Relaxed surfaces of RbCa6Nb16O32 (P2)

Miller indices refer to the conventional cell with roughly a = 24.8 Å, b = 5.9 Å, c = 5.1 Å, beta = 90.2°. A slab's termination, or an adsorbate's site, needn't be the most stable one. Unless it was free, the lattice is the bulk crystal's, which may come from another functional.

A (100) slab (12 Ca, 32 Nb, 64 O and 2 Rb atoms), relaxed in r2SCAN:
110
Lattice="7.7839 0 0 1.0793 7.7087 0 0 0 40.8099" pbc="T T F"
Rb 6.013 5.336 8.213
O 7.152 4.064 10.344
O 6.611 6.936 10.343
O 2.745 0.176 10.356
O 7.718 1.163 10.374
O 4.967 2.162 10.379
O 2.191 3.105 10.352
O 4.39 5.024 10.366
O 1.608 6 10.377
Nb 6.046 0.855 11.537
Nb 3.29 1.787 11.524
Nb 0.527 2.773 11.527
Nb 2.685 4.699 11.535
Nb 2.149 7.628 11.528
Nb 5.506 3.764 11.566
Nb 7.731 5.645 11.554
Nb 4.959 6.629 11.556
O 2.743 0.212 12.808
O 2.167 3.084 12.802
O 7.188 4.06 12.814
O 6.603 6.947 12.814
O 7.703 1.147 12.883
O 4.981 2.161 12.893
O 4.345 5 12.895
O 1.639 6.025 12.889
Ca 6.919 2.627 14.486
Ca 3.615 3.149 14.483
Ca 3.562 6.489 14.487
Ca 8.057 7.008 14.487
O 6.194 0.775 16.125
O 5.563 3.61 16.124
O 2.841 4.629 16.125
O 2.21 7.466 16.125
O 3.361 1.714 16.187
O 0.594 2.691 16.187
O 7.793 5.569 16.187
O 5.025 6.546 16.187
Nb 2.82 0.121 17.453
Nb 7.842 1.074 17.454
Nb 5.037 2.02 17.453
Nb 2.246 3.007 17.452
Nb 7.252 3.976 17.452
Nb 4.49 4.929 17.453
Nb 1.685 5.874 17.454
Nb 6.678 6.861 17.452
O 3.36 1.711 18.721
O 0.597 2.693 18.721
O 7.791 5.565 18.72
O 5.028 6.547 18.72
O 6.193 0.776 18.788
O 5.561 3.611 18.787
O 2.842 4.63 18.787
O 2.209 7.465 18.788
Ca 6.922 2.636 20.405
Ca 3.618 3.147 20.405
Ca 3.57 6.49 20.405
Ca 8.05 7.001 20.405
O 7.7 1.153 22.023
O 4.98 2.172 22.022
O 4.347 5.007 22.022
O 1.627 6.026 22.023
O 2.749 0.218 22.09
O 2.16 3.09 22.09
O 7.181 4.072 22.089
O 6.592 6.945 22.089
Nb 6.051 0.854 23.357
Nb 3.289 1.807 23.358
Nb 0.511 2.776 23.358
Nb 5.504 3.763 23.356
Nb 2.699 4.708 23.356
Nb 7.721 5.662 23.358
Nb 4.943 6.63 23.357
Nb 2.151 7.617 23.357
O 2.748 0.214 24.623
O 2.164 3.092 24.623
O 7.179 4.07 24.623
O 6.595 6.945 24.622
O 7.699 1.154 24.686
O 4.978 2.173 24.685
O 4.348 5.008 24.685
O 1.626 6.026 24.685
Ca 6.914 2.634 26.324
Ca 3.626 3.154 26.323
Ca 3.568 6.483 26.323
Ca 8.051 6.998 26.327
O 6.183 0.779 27.917
O 5.556 3.616 27.927
O 2.841 4.642 27.921
O 2.202 7.464 27.915
O 3.363 1.721 27.996
O 0.586 2.701 27.996
O 7.786 5.573 28.008
O 5.022 6.542 28.002
Nb 7.843 1.076 29.244
Nb 2.821 0.138 29.254
Nb 5.037 2.014 29.273
Nb 2.231 3.019 29.256
Nb 7.251 3.991 29.283
Nb 4.5 4.925 29.282
Nb 1.674 5.862 29.275
Nb 6.658 6.864 29.286
O 6.182 0.765 30.431
O 5.574 3.628 30.436
O 2.813 4.615 30.433
O 2.232 7.505 30.444
O 3.354 1.731 30.466
O 0.584 2.665 30.466
O 7.811 5.594 30.458
O 4.986 6.548 30.454
Rb 1.686 1.361 32.597

A (221) slab (30 Ca, 80 Nb, 160 O and 5 Rb atoms), relaxed in r2SCAN with the first 93 atoms held:
275
Lattice="11.7844 0 0 -3.0408 25.412 0 0 0 28.2516" pbc="T T F"
O -0.311 4.604 11.974
O 8.538 4.601 11.992
O 2.673 4.658 12.024
O 5.577 4.672 11.953
Ca -0.294 19.677 11.959
O 3.998 17.927 12.142
O -1.901 18.015 12.118
O 1.06 17.929 12.154
O 6.977 18.004 12.199
Ca 11.246 0.185 12.55
Nb 1.172 3.198 12.544
Nb 4.132 3.193 12.567
Nb 7.054 3.194 12.57
Nb 9.996 3.195 12.564
Nb -0.422 16.514 12.749
Nb 2.503 16.518 12.73
Nb 5.481 16.516 12.694
Nb 8.452 16.525 12.732
Rb 9.882 12.838 12.815
Nb -0.392 9.149 12.941
Nb 5.472 9.132 12.988
Nb 8.452 9.144 12.969
Nb 2.508 9.156 12.952
Ca 2.752 0.067 13.136
Nb -1.999 22.466 13.141
Nb 0.962 22.469 13.121
Nb 3.904 22.47 13.115
Nb 6.825 22.471 13.118
O 3.977 7.664 13.493
O 6.961 7.731 13.547
O 9.901 7.738 13.536
O 1.081 7.644 13.566
Ca -0.534 5.987 13.726
O 5.38 20.992 13.732
O 8.285 21.006 13.661
O -0.516 21.059 13.711
O 2.42 21.063 13.693
O 1.147 1.559 13.922
Ca 3.78 19.289 13.88
O 10.028 1.544 13.994
O 4.111 1.613 13.989
O 7.044 1.618 13.965
O 1.062 10.107 14.047
O 4.004 10.128 14.024
O 6.944 10.148 14.017
O 9.913 10.149 14.026
O 8.409 15.017 14.14
O -0.433 15.01 14.164
O 2.545 15.046 14.174
O 5.47 15.033 14.154
O -0.515 23.542 14.216
O 2.417 23.547 14.192
O 8.286 23.616 14.187
Ca 2.75 5.872 14.299
O 5.382 23.602 14.259
O 1.148 4.169 14.449
O 4.109 4.097 14.488
O 7.044 4.101 14.47
O 10.029 4.154 14.52
Ca 7.061 19.173 14.455
O -0.43 17.424 14.638
O 5.455 17.511 14.614
O 8.416 17.426 14.65
O 2.548 17.5 14.694
Nb 8.528 2.694 15.04
Ca 3.777 25.094 15.045
Nb -0.297 2.689 15.063
Nb 2.625 2.69 15.066
Nb 5.567 2.691 15.059
Nb 1.052 16.012 15.19
Nb 4.023 16.022 15.228
Nb 6.934 16.01 15.245
Nb 9.859 16.014 15.226
Rb 5.453 12.334 15.31
Nb 6.964 8.645 15.437
Nb 9.864 8.653 15.448
Nb 1.043 8.628 15.483
Nb 4.024 8.64 15.465
Nb -0.525 21.967 15.611
Nb 2.397 21.968 15.614
Nb 5.357 21.963 15.637
Nb 8.317 21.965 15.617
Ca 7.067 24.975 15.631
O -0.452 7.16 15.989
O 2.532 7.228 16.043
O 5.472 7.235 16.031
O 8.437 7.141 16.062
Ca 6.822 5.484 16.221
O 0.952 20.488 16.228
O 3.856 20.502 16.157
O -2.009 20.56 16.189
O 6.84 20.556 16.207
Ca -0.649 18.786 16.376
O 4.033 10.585 6.858
O 7.047 10.675 6.886
Nb 5.536 9.91 7.922
Nb 2.634 10.024 8.025
Nb 8.462 10.091 8.004
Nb -0.487 10.116 8.124
Nb -1.936 23.336 8.212
Nb 6.831 23.349 8.224
Nb 1.013 23.357 8.209
Nb 3.906 23.359 8.223
Ca 11.456 1.175 8.439
O 7.034 8.61 8.497
O 9.956 8.587 8.522
O 1.005 8.729 8.479
O 4.03 8.666 8.565
O 1.171 11.205 8.602
O 2.484 21.863 8.719
O -0.455 21.951 8.687
O 5.368 21.966 8.733
O 8.343 22.027 8.678
Ca 8.412 6.84 8.967
O 9.861 11.15 9.013
O 1.133 2.592 9.132
O 4.115 2.597 9.133
O 10.055 2.677 9.083
O -0.357 16.092 9.134
Ca 0.926 20.149 9.076
O -0.515 24.511 9.095
O 5.41 24.52 9.126
O 7.116 2.636 9.163
O 8.463 15.725 9.229
O 5.4 15.918 9.187
O 2.522 16.104 9.198
O 8.346 24.489 9.187
O 2.466 24.599 9.202
Ca -0.022 6.834 9.339
O 10.038 5.244 9.518
O 4.104 5.029 9.586
O 1.194 5.078 9.605
Ca 4.276 20.107 9.558
O 7.127 5.187 9.691
O 8.417 18.116 9.7
O 2.558 18.584 9.726
O 5.508 18.35 9.769
Nb -1.94 16.724 9.883
O -0.279 18.496 9.852
Nb 2.647 3.687 10.04
Nb 5.594 3.718 10.028
Nb 6.782 16.812 10.022
Ca 3.894 0.683 10.089
Nb 8.562 3.732 10.07
Nb -0.291 3.754 10.09
Nb 1.173 17.062 10.134
Nb 3.994 17.014 10.234
Ca 7.26 0.691 10.347
Nb 4.042 9.633 10.449
Rb 2.594 13.434 10.401
Nb 6.946 9.61 10.468
Nb 9.88 9.623 10.495
Nb 1.104 9.691 10.513
Nb -0.535 22.932 10.632
Nb 8.34 22.934 10.611
Nb 2.444 22.953 10.637
Nb 5.406 22.953 10.654
O 8.419 8.134 10.996
O -0.362 8.259 11.029
O 2.508 8.256 11.007
O 5.502 8.131 11.059
Ca 3.862 6.477 11.178
Ca 8.204 19.67 11.229
O -1.97 21.48 11.245
O 0.944 21.508 11.167
O 6.853 21.546 11.213
O 3.92 21.567 11.225
O 5.594 2.088 11.428
O 2.669 2.052 11.512
O 8.545 2.142 11.483
O 11.465 2.138 11.469
O 5.504 10.626 11.495
O 8.397 10.64 11.498
O -0.393 10.697 11.498
O 2.566 10.701 11.486
O 9.904 15.601 11.515
O 0.975 15.573 11.557
O 7.051 15.583 11.587
O 3.978 15.505 11.652
O 3.919 24.049 11.658
O 6.865 24.035 11.681
O -1.967 24.088 11.738
O 0.924 24.093 11.663
Ca 7.139 6.337 11.845
O 8.496 1.067 16.438
O 2.614 1.105 16.518
O 5.605 1.063 16.514
O 11.453 1.118 16.495
O -0.443 9.615 16.536
O 2.532 9.644 16.538
O 5.534 9.623 16.583
O 8.376 9.569 16.596
O 1.066 14.521 16.701
O 3.981 14.472 16.678
O 6.92 14.45 16.705
O 9.887 14.529 16.706
O -2.016 23.018 16.697
O 6.849 23.022 16.71
O 3.86 23.108 16.669
Ca 10.118 5.396 16.821
O 0.936 23.072 16.753
O 8.497 3.666 16.937
O -0.313 3.596 16.972
O 2.611 3.584 16.959
O 5.588 3.645 17.014
Ca 2.653 18.693 16.983
O 1.033 17.018 17.113
O 4.034 16.925 17.172
O 6.903 16.905 17.152
O -1.896 17.012 17.187
Nb 1.128 2.196 17.526
Nb 4.088 2.2 17.542
Nb 7.064 2.219 17.548
Nb 9.975 2.21 17.572
Rb 0.91 11.802 17.566
Nb 2.52 15.538 17.715
Nb 5.435 15.485 17.701
Nb 8.417 15.54 17.701
Nb -0.404 15.561 17.716
Ca -0.727 24.465 17.83
Nb 5.394 8.119 18.041
Nb -0.399 8.193 18.029
Nb 2.513 8.169 17.989
Nb 8.495 8.107 18.082
Nb -2.034 21.43 18.11
Nb 6.821 21.412 18.09
Nb 3.883 21.472 18.141
Ca 2.634 24.471 18.087
Nb 0.937 21.44 18.151
O 6.865 6.603 18.309
Rb 7.594 11.598 18.285
O 1.053 6.803 18.398
O 4 6.564 18.482
O 9.916 6.781 18.473
O -0.596 19.973 18.492
Ca 2.274 5.052 18.631
O 2.426 20.128 18.591
O 5.337 20.088 18.579
O 8.282 19.919 18.665
O 1.061 9.229 18.832
Ca 6.55 18.334 18.836
O 6.929 9.023 18.882
O 9.829 9.196 18.894
O 4.065 0.552 18.977
O 9.97 0.653 18.989
O 4.017 9.02 18.987
O -0.585 22.522 19.019
O 2.414 22.56 19.049
O 5.397 22.571 19.05
O 1.125 0.628 19.053
O 7.044 0.636 19.082
Ca 5.605 5.01 19.116
O 8.259 22.485 19.1
O 8.425 14.042 19.245
Ca -1.872 18.337 19.247
O -0.389 14.034 19.273
O 1.168 3.177 19.448
O 9.973 3.104 19.513
O 6.986 3.19 19.495
O 4.052 3.28 19.464
O 5.42 13.968 19.544
O 2.525 16.426 19.634
O 5.5 16.452 19.707
O -0.471 16.564 19.685
O 8.377 16.612 19.66
Ca 6.857 23.979 19.763
Nb 2.627 1.787 19.958
Nb 5.519 1.789 19.972
Nb 8.466 1.804 19.967
Nb 11.489 1.792 19.955
Nb 3.899 15.068 20.149
Nb 7.012 15.123 20.13
Nb 0.995 15.122 20.174
Nb 9.872 15.156 20.17
O 2.449 14.348 21.216

A (22-1) slab (30 Ca, 80 Nb, 160 O and 5 Rb atoms), relaxed in r2SCAN with the first 93 atoms held:
275
Lattice="11.7844 0 0 2.8136 25.4382 0 0 0 27.9497" pbc="T T F"
Ca 10.108 0.448 11.775
O 3.968 15.645 11.824
O 6.908 15.625 11.817
O 9.85 15.628 11.842
O 12.827 15.665 11.838
O 8.503 2.128 11.913
O 2.615 2.2 11.929
O 5.599 2.143 11.985
O 11.467 2.205 11.952
Nb 2.522 16.976 12.424
Nb 5.433 16.972 12.444
Nb 8.358 16.968 12.425
Nb 11.335 16.952 12.393
Ca 9.634 19.969 12.395
Nb 1.139 3.617 12.514
Nb 4.099 3.611 12.495
Nb 7.059 3.616 12.518
Nb 9.981 3.618 12.521
Ca 2.393 6.641 12.487
Nb 5.33 23.11 12.936
Nb 8.251 23.112 12.939
Nb 14.172 23.112 12.943
Nb 6.951 9.763 13.045
Nb 9.891 9.757 13.018
Nb 12.791 9.768 13.025
Ca 12.916 20.087 12.969
Nb 11.211 23.117 12.962
Ca 5.677 6.759 13.06
Nb 3.97 9.759 13.067
O 3.843 24.524 13.505
O 12.695 24.528 13.528
O 6.808 24.6 13.544
O 9.711 24.585 13.472
O 2.502 11.083 13.629
O 5.442 11.099 13.615
O 8.412 11.102 13.623
Ca 2.389 0.843 13.682
O 11.345 11.072 13.659
O 2.486 18.557 13.835
O 5.424 18.55 13.824
O 8.403 18.643 13.846
O 11.309 18.621 13.767
O 7.036 5.202 13.929
O 9.972 5.198 13.912
O 1.171 5.267 13.937
O 4.076 5.252 13.866
Rb 3.952 13.617 13.947
O 3.846 22.043 14.02
O 9.711 21.978 14.013
O 12.695 22.047 14.038
O 2.475 8.608 14.109
O 5.459 8.691 14.132
O 8.399 8.693 14.118
O 6.806 21.993 14.084
O 11.364 8.618 14.183
Ca 5.679 0.964 14.268
O 2.479 16.141 14.31
O 5.421 16.144 14.335
O 8.399 16.181 14.331
O 11.324 16.161 14.317
O 4.074 2.645 14.406
O 7.039 2.721 14.445
O 9.971 2.716 14.422
O 1.17 2.659 14.478
Nb 3.929 17.484 14.918
Nb 6.906 17.468 14.886
Nb 9.878 17.492 14.917
Nb 12.788 17.488 14.937
Ca 5.205 20.485 14.888
Nb 2.631 4.132 15.011
Nb 5.552 4.134 15.014
Nb 8.494 4.133 15.007
Nb 11.455 4.127 14.988
Ca 9.749 7.157 14.98
Nb 3.823 23.628 15.432
Nb 9.743 23.628 15.436
Nb 12.685 23.627 15.429
Nb 2.522 10.279 15.538
Nb 5.462 10.273 15.511
Nb 8.363 10.284 15.518
Ca 8.487 20.604 15.462
Nb 6.782 23.633 15.455
Ca 1.248 7.276 15.553
Nb 11.326 10.276 15.56
O 8.267 25.044 16.021
O 11.199 25.04 15.998
O 5.283 25.101 15.965
O 14.163 25.116 16.037
O 3.983 11.619 16.116
O 9.858 11.599 16.122
O 12.798 11.615 16.108
Ca 9.745 1.359 16.175
O 6.916 11.588 16.152
O 2.437 9.421 6.838
Nb 12.746 8.994 8.047
Nb 5.333 22.164 8.047
Nb 8.273 22.23 8.039
Nb 14.229 22.184 8.036
Nb 11.269 22.254 8.034
Nb 9.878 8.873 8.116
Nb 7.03 8.957 8.143
Nb 3.916 9.109 8.072
O 5.433 10.244 8.304
O 6.794 23.572 8.542
O 9.768 23.557 8.542
O 12.764 23.613 8.505
O 3.912 23.673 8.526
O 11.361 10.272 8.602
O 8.429 10.215 8.659
O 5.464 7.812 8.927
O 2.509 7.881 8.947
O 9.781 21.095 8.926
O 12.705 21.053 8.943
Ca 14.145 25.409 8.887
O 1.188 4.07 9.047
Ca 2.582 5.703 9.032
O 11.371 7.722 9.014
O 8.43 17.178 8.971
O 11.264 17.373 8.979
O 2.479 17.517 9.001
Ca 9.731 18.875 9.009
O 3.892 20.946 9.036
O 6.847 21.019 8.965
O 4.074 4.164 9.101
O 7.041 4.212 9.096
O 10.043 4.163 9.117
O 8.415 7.655 9.073
O 5.48 17.471 9.06
Ca 5.679 25.396 9.309
Rb 12.998 12.746 9.391
O 11.401 14.926 9.411
O 5.426 15.039 9.424
O 2.482 15.115 9.446
O 1.164 1.518 9.492
O 7.041 1.771 9.534
O 4.13 1.679 9.578
O 10.05 1.6 9.65
O 8.363 14.872 9.683
Nb 6.858 16.165 9.829
Nb 9.963 16.024 9.864
Nb 3.918 16.362 9.86
Nb 12.812 16.399 9.903
Ca 2.294 19.442 9.948
Nb 2.639 2.987 10.036
Nb 5.582 3.104 9.998
Nb 8.522 3.092 9.988
Nb 11.481 3.062 10.031
Ca 6.757 6.167 9.974
Ca 5.644 19.412 10.194
Ca 10.187 6.148 10.277
Nb 9.768 22.629 10.434
Nb 12.683 22.629 10.446
Nb 11.371 9.322 10.543
Nb 3.872 22.603 10.465
Nb 6.828 22.59 10.469
Nb 2.53 9.32 10.551
Nb 5.435 9.328 10.57
Nb 8.42 9.281 10.568
O 5.348 23.991 11.033
O 8.264 24 11.027
O 14.159 24.063 10.982
Ca 6.807 0.352 11.132
O 6.91 10.606 11.135
O 9.873 10.633 11.137
O 12.862 10.646 11.139
O 11.248 24.084 11.064
O 3.982 10.624 11.166
O 6.953 17.963 11.291
O 9.798 18.021 11.26
O 3.984 18.075 11.27
O 12.803 18.125 11.348
O 2.605 4.692 11.357
O 8.524 4.712 11.38
O 11.474 4.666 11.426
O 5.592 4.75 11.453
O 1.056 8.176 11.548
O 5.343 21.518 11.492
O 8.296 21.524 11.503
O 14.137 21.484 11.494
O 4.007 8.094 11.61
O 6.88 8.104 11.563
O 9.905 8.178 11.555
O 11.24 21.483 11.557
Rb 8.255 13.078 11.721
Rb 10.89 14.121 15.873
O 6.904 19.137 16.315
O 2.6 5.729 16.425
O 5.543 5.736 16.436
O 8.525 5.772 16.441
O 11.421 5.776 16.372
O 9.826 19.082 16.418
O 12.759 19.086 16.415
O 3.971 19.152 16.368
O 1.037 9.141 16.52
O 9.877 9.098 16.532
O 5.291 22.502 16.499
O 11.191 22.584 16.53
O 3.913 9.252 16.629
O 14.14 22.533 16.579
O 8.276 22.558 16.598
O 6.936 9.153 16.686
Ca 1.267 1.474 16.809
O 6.913 16.632 16.799
O 9.84 16.594 16.808
O 12.751 16.622 16.836
O 3.957 16.671 16.826
O 11.424 3.188 16.903
O 2.612 3.269 16.941
O 5.535 3.269 16.931
O 8.516 3.199 16.979
Nb 8.385 17.914 17.398
Nb 11.304 17.937 17.41
Nb 2.454 17.962 17.401
Nb 5.424 17.971 17.38
Nb 1.117 4.668 17.51
Nb 4.057 4.678 17.477
Nb 7.015 4.664 17.479
Nb 9.985 4.654 17.498
Ca 5.249 7.808 17.682
Ca 12.452 21.098 17.697
Ca 4.034 21.117 17.926
Nb 11.183 24.199 17.922
Nb 8.244 24.28 17.916
Ca 8.582 7.902 17.986
Nb 6.906 10.85 18.049
Nb 5.302 24.158 17.952
Nb 14.144 24.169 17.963
Nb 4.115 11.066 18.058
Nb 9.681 11.183 18.089
Nb 12.828 11.828 18.084
O 9.799 0.227 18.299
O 2.625 12.706 18.319
O 11.25 12.77 18.324
O 1.027 0.057 18.407
O 3.939 0.157 18.362
O 6.903 0.316 18.463
O 11.443 10.33 18.626
O 5.504 12.22 18.558
O 8.3 12.331 18.55
Rb 6.724 14.58 18.6
Ca 5.191 1.885 18.674
Ca 0.98 8.606 18.697
O 2.331 10.303 18.703
O 12.62 23.097 18.836
O 4.058 6.282 18.939
O 6.995 6.354 18.883
O 5.356 9.747 18.909
O 2.459 19.633 18.879
O 5.456 19.557 18.932
Ca 8.288 21.553 18.907
O 3.841 23.058 18.86
O 6.814 23.116 18.858
O 9.691 23.191 18.903
O 1.105 6.297 18.965
O 9.955 6.286 18.963
O 8.496 9.859 18.985
O 11.293 19.456 18.964
Ca 8.536 1.886 19.059
O 8.386 19.374 19.065
O 5.39 17.019 19.313
O 6.979 3.626 19.431
O 4.079 3.747 19.423
O 1.115 3.809 19.43
O 2.457 17.074 19.369
O 9.915 3.719 19.452
O 8.414 16.965 19.584
Nb 6.796 18.286 19.832
Nb 3.958 18.412 19.837
Nb 2.606 5.141 19.886
Nb 5.556 5.147 19.891
Nb 8.443 5.139 19.897
Nb 11.404 5.123 19.891
Nb 9.934 18.15 19.867
Nb 12.85 18.343 19.881
O 11.409 17.886 21.107

A (121) slab (30 Ca, 80 Nb, 160 O and 5 Rb atoms), relaxed in r2SCAN with the first 129 atoms held:
275
Lattice="11.7844 0 0 4.315 25.0331 0 0 0 30.1752" pbc="T T F"
O 1.147 1.596 12.216
Ca 2.75 5.925 12.161
O 10.028 1.589 12.289
O 4.111 1.657 12.277
O 7.044 1.66 12.253
O 1.148 4.246 12.48
O 4.109 4.179 12.526
O 7.044 4.18 12.508
Rb 5.453 12.456 12.523
O 10.029 4.239 12.552
O 3.856 20.668 12.551
O 6.84 20.727 12.596
O 9.776 20.728 12.577
O 12.736 20.661 12.623
O 6.841 23.247 12.85
O 9.773 23.25 12.826
O 15.641 23.318 12.814
Ca 11.135 18.982 12.94
O 12.738 23.311 12.887
Nb 4.024 8.796 13.045
Nb 6.964 8.799 13.017
Nb 9.864 8.807 13.027
Nb 12.828 8.786 13.065
Nb 2.625 2.836 13.241
Nb 5.567 2.837 13.235
Nb 8.528 2.837 13.215
Nb 11.488 2.835 13.239
Ca 14.417 18.924 13.523
Ca 11.133 24.874 13.521
O 3.98 14.757 13.624
O 6.923 14.752 13.649
O 12.825 14.774 13.637
O 11.332 7.376 13.714
O 5.472 7.454 13.749
O 9.9 14.789 13.655
O 2.532 7.448 13.761
O 8.437 7.364 13.789
O 12.811 17.286 13.847
O 3.988 17.205 13.892
O 6.926 17.201 13.88
O 9.904 17.283 13.929
O 2.515 9.9 13.987
O 5.485 9.902 13.997
O 8.417 9.862 14.021
O 11.359 9.881 13.996
Ca 6.822 5.731 14.113
Ca 14.423 24.814 14.116
Nb 3.889 21.818 14.402
Nb 6.831 21.819 14.395
Nb 9.753 21.82 14.398
Nb 12.712 21.818 14.421
Nb 5.43 15.858 14.606
Nb 8.408 15.852 14.57
Nb 11.379 15.865 14.607
Nb 14.29 15.855 14.625
O 8.503 1.344 14.75
Ca 10.105 5.673 14.695
O 5.599 1.337 14.823
O 2.615 1.407 14.786
O 11.467 1.405 14.81
O 2.616 3.928 15.041
O 8.504 3.994 15.013
O 11.465 3.926 15.059
O 5.6 3.986 15.085
Rb 12.809 12.204 15.057
O 11.212 20.416 15.084
O 5.347 20.476 15.111
O 14.196 20.474 15.129
O 8.307 20.409 15.157
O 11.213 23.066 15.347
O 5.345 22.997 15.36
O 14.197 22.995 15.383
O 8.309 23.059 15.42
Ca 6.707 18.73 15.473
Nb 2.535 8.546 15.55
Nb 8.399 8.534 15.598
Nb 11.38 8.544 15.578
Nb 5.435 8.555 15.561
Nb 4.099 2.585 15.748
Nb 1.139 2.584 15.768
Nb 7.059 2.583 15.772
Nb 9.981 2.584 15.775
Ca 9.989 18.672 16.057
Ca 6.704 24.621 16.054
O 6.904 7.124 16.248
O 5.472 14.537 16.189
O 8.397 14.522 16.17
O 11.336 14.505 16.158
O 14.278 14.5 16.182
O 4.008 7.111 16.322
O 9.888 7.196 16.295
O 12.828 7.202 16.282
O 14.281 16.949 16.413
O 8.382 17.034 16.381
O 11.343 16.952 16.425
O 6.931 9.629 16.53
O 9.871 9.648 16.521
O 12.841 9.649 16.53
O 5.476 17.031 16.462
Ca 2.393 5.479 16.646
O 3.989 9.609 16.555
Ca 9.994 24.562 16.649
Nb 5.324 21.568 16.931
Nb 11.245 21.566 16.935
Nb 14.187 21.566 16.928
Nb 8.284 21.565 16.955
Nb 3.979 15.599 17.103
Nb 6.951 15.613 17.14
Nb 12.786 15.605 17.139
Ca 5.677 5.421 17.228
Nb 9.861 15.603 17.158
O 4.074 1.092 17.283
O 7.039 1.153 17.343
O 9.971 1.155 17.32
O 1.17 1.084 17.356
O 4.076 3.741 17.547
O 1.171 3.734 17.619
O 7.036 3.674 17.592
O 9.972 3.676 17.574
Rb 8.38 11.952 17.59
O 6.783 20.164 17.618
O 12.703 20.224 17.644
O 3.879 20.157 17.69
O 9.767 20.222 17.662
O 9.768 22.743 17.917
O 12.7 22.745 17.893
O 6.784 22.813 17.88
Ca 14.063 18.478 18.007
O 15.665 22.806 17.954
O 11.397 9.637 6.828
O 2.627 9.681 6.825
Nb 12.893 9.033 7.938
Nb 4.038 9.212 7.999
Nb 9.989 9.182 8.032
Nb 6.874 9.24 8.108
O 8.505 10.377 8.47
O 2.607 7.797 8.646
O 8.368 7.906 8.622
O 5.529 7.769 8.676
O 11.387 7.864 8.689
O 5.44 10.372 8.884
Ca 7.03 0.42 9.294
Ca 3.989 6.08 9.264
Nb 3.935 22.233 9.436
Nb 6.825 22.24 9.448
Nb 9.745 22.241 9.448
Nb 12.774 22.224 9.437
Ca 7.33 6.122 9.67
O 5.626 1.964 9.825
O 2.684 1.929 9.915
O 8.487 1.89 9.875
O 11.47 1.901 9.875
O 5.606 4.556 10
O 14.253 20.89 10.046
O 11.263 20.981 10.008
O 8.546 4.405 10.102
O 11.461 4.362 10.091
O 5.396 20.798 10.084
O 8.285 20.91 10.083
O 2.703 4.519 10.173
O 8.325 23.48 10.238
O 14.195 23.469 10.203
O 11.267 23.468 10.296
O 5.391 23.56 10.306
Nb 2.519 9.005 10.499
Nb 5.456 9.021 10.528
Nb 11.399 9.004 10.475
Nb 8.458 9.068 10.535
Ca 3.836 19.084 10.593
Nb 1.162 3.097 10.661
Nb 4.132 3.106 10.704
Nb 7.064 3.133 10.72
Nb 10.001 3.072 10.671
Ca 11.257 0.101 11.035
Ca 7.151 19.124 11.05
O 3.999 7.596 11.17
O 12.866 7.59 11.241
O 6.988 7.713 11.206
O 9.868 7.694 11.185
O 11.354 14.981 11.249
O 5.453 15.077 11.189
Ca 2.814 0.119 11.308
O 8.408 14.985 11.292
O 14.327 15.098 11.301
O 3.967 10.132 11.417
O 9.932 10.148 11.408
O 12.848 10.114 11.418
O 6.977 10.187 11.418
O 5.457 17.594 11.357
Ca 11.236 5.952 11.547
O 8.398 17.446 11.506
O 11.357 17.421 11.454
O 14.384 17.573 11.56
Rb 9.923 12.702 11.911
Nb 5.364 22.061 11.896
Nb 8.323 22.065 11.907
Nb 11.261 22.059 11.857
Nb 14.174 22.05 11.887
Nb 4.045 16.091 11.99
Nb 6.968 16.09 12.041
Nb 9.853 16.127 12.037
Nb 12.737 16.066 11.966
Nb 9.866 8.337 18.144
Nb 4.035 8.281 18.184
Nb 12.774 8.298 18.164
Nb 6.941 8.355 18.17
Nb 5.551 2.344 18.313
Nb 8.489 2.337 18.263
Nb 11.447 2.34 18.274
Nb 2.638 2.351 18.283
O 2.439 6.81 18.605
Ca 5.572 18.447 18.606
O 5.476 7 18.715
O 8.406 7.009 18.682
O 6.911 14.221 18.734
O 9.827 14.223 18.748
O 3.99 14.268 18.732
O 11.358 6.794 18.787
O 12.82 14.272 18.752
O 2.503 9.274 18.948
O 5.405 9.434 18.926
O 8.415 9.45 18.883
O 3.971 16.779 18.918
Ca 13.997 24.279 18.866
O 11.366 9.287 19.002
O 6.928 16.7 18.999
O 9.84 16.695 18.979
O 12.804 16.793 19.003
Ca 9.63 5.297 19.092
Ca 5.554 24.296 19.138
Rb 3.655 11.673 19.487
Nb 3.866 21.299 19.509
Nb 6.812 21.321 19.498
Nb 9.749 21.259 19.45
Nb 12.68 21.287 19.467
Ca 1.175 5.304 19.562
Nb 5.455 15.358 19.643
Nb 8.378 15.331 19.668
Nb 11.32 15.355 19.656
Nb 14.281 15.396 19.65
O 11.42 0.841 19.864
O 5.545 0.936 19.875
O 8.487 0.923 19.933
O 2.616 0.932 19.967
O 14.109 19.872 19.996
O 2.557 3.512 20.124
O 8.528 3.496 20.083
O 11.413 3.601 20.084
O 5.351 20.03 20.074
O 8.27 19.985 20.067
O 5.547 3.424 20.16
O 11.21 19.834 20.17
O 11.187 22.428 20.347
O 5.344 22.493 20.296
O 8.325 22.5 20.297
O 14.128 22.465 20.257
Ca 9.485 18.262 20.518
Nb 1.092 2.168 20.734
Nb 4.037 2.179 20.732
Nb 7.066 2.165 20.722
Nb 9.986 2.165 20.722
Ca 12.821 18.296 20.9
Ca 9.783 23.977 20.862
O 2.49 14.009 21.294
O 11.308 14.005 21.363
O 8.412 16.454 21.507
O 11.304 16.607 21.528
O 14.242 16.555 21.512
O 5.492 13.938 21.592
O 5.445 16.396 21.612
Nb 6.966 15.091 22.112
Nb 9.896 15.112 22.148
Nb 3.894 15.177 22.071
Nb 12.815 15.196 22.134
O 8.432 14.497 23.264
